Relaxed surfaces of PTa2S2Pb (P-6m2)

Miller indices refer to the conventional cell with roughly a = 3.3 Å, c = 12.2 Å. A slab's termination, or an adsorbate's site, needn't be the most stable one. Unless it was free, the lattice is the bulk crystal's, which may come from another functional.

A (0001) slab (1 P, 1 Pb, 2 S and 2 Ta atoms), relaxed in r2SCAN with the first 3 atoms held:
6
Lattice="3.346 0 0 -1.673 2.8977 0 0 0 24.2295" pbc="T T F"
S 0 0 6.182
Ta 0 1.932 7.726
P 0 0 9.393
Ta 0 1.932 11.015
S 0 0 12.562
Pb 0 0 15.28

A (0001) slab with O added as an adsorbate (1 O, 4 P, 4 Pb, 8 S and 8 Ta atoms), relaxed in r2SCAN with the first 12 atoms held:
25
Lattice="6.6919 0 0 -3.346 5.7954 0 0 0 24.2295" pbc="T T F"
S 0 0 6.182
S 3.346 0 6.182
S -1.673 2.898 6.182
S 1.673 2.898 6.182
Ta 0 1.932 7.726
Ta 3.346 1.932 7.726
Ta -1.673 4.829 7.726
Ta 1.673 4.829 7.726
P 0 0 9.393
P 3.346 0 9.393
P -1.673 2.898 9.393
P 1.673 2.898 9.393
Ta 0 1.932 11.023
Ta 3.346 1.937 11.022
Ta -1.678 4.827 11.022
Ta 1.678 4.827 11.022
S 0 0 12.573
S -1.673 2.898 12.574
S 1.673 2.898 12.574
S 0 5.795 12.557
Pb 0 5.789 15.235
Pb 1.728 2.924 15.424
Pb 4.964 2.924 15.424
Pb 3.346 5.724 15.422
O 0 1.923 16.387

A (0001) slab with O added as an adsorbate (1 O, 4 P, 4 Pb, 8 S and 8 Ta atoms), relaxed in r2SCAN with the first 12 atoms held:
25
Lattice="6.6919 0 0 -3.346 5.7954 0 0 0 24.2295" pbc="T T F"
Pb 0 0 6.428
Pb 3.346 0 6.428
Pb -1.673 2.898 6.428
Pb 1.673 2.898 6.428
S 0 0 9.144
S 3.346 0 9.144
S -1.673 2.898 9.144
S 1.673 2.898 9.144
Ta 0 1.932 10.703
Ta 3.346 1.932 10.703
Ta -1.673 4.829 10.703
Ta 1.673 4.829 10.703
P -1.673 2.898 12.346
P 1.673 2.978 12.264
P 0.07 5.755 12.264
P 3.276 5.755 12.264
O 1.673 0.966 13.85
Ta -0.046 1.959 14.05
Ta 3.392 1.959 14.05
Ta -1.673 4.776 14.05
Ta 1.673 4.829 14.066
S -1.673 2.898 15.636
S 1.673 2.976 15.632
S 0.068 5.756 15.632
S 3.278 5.756 15.632
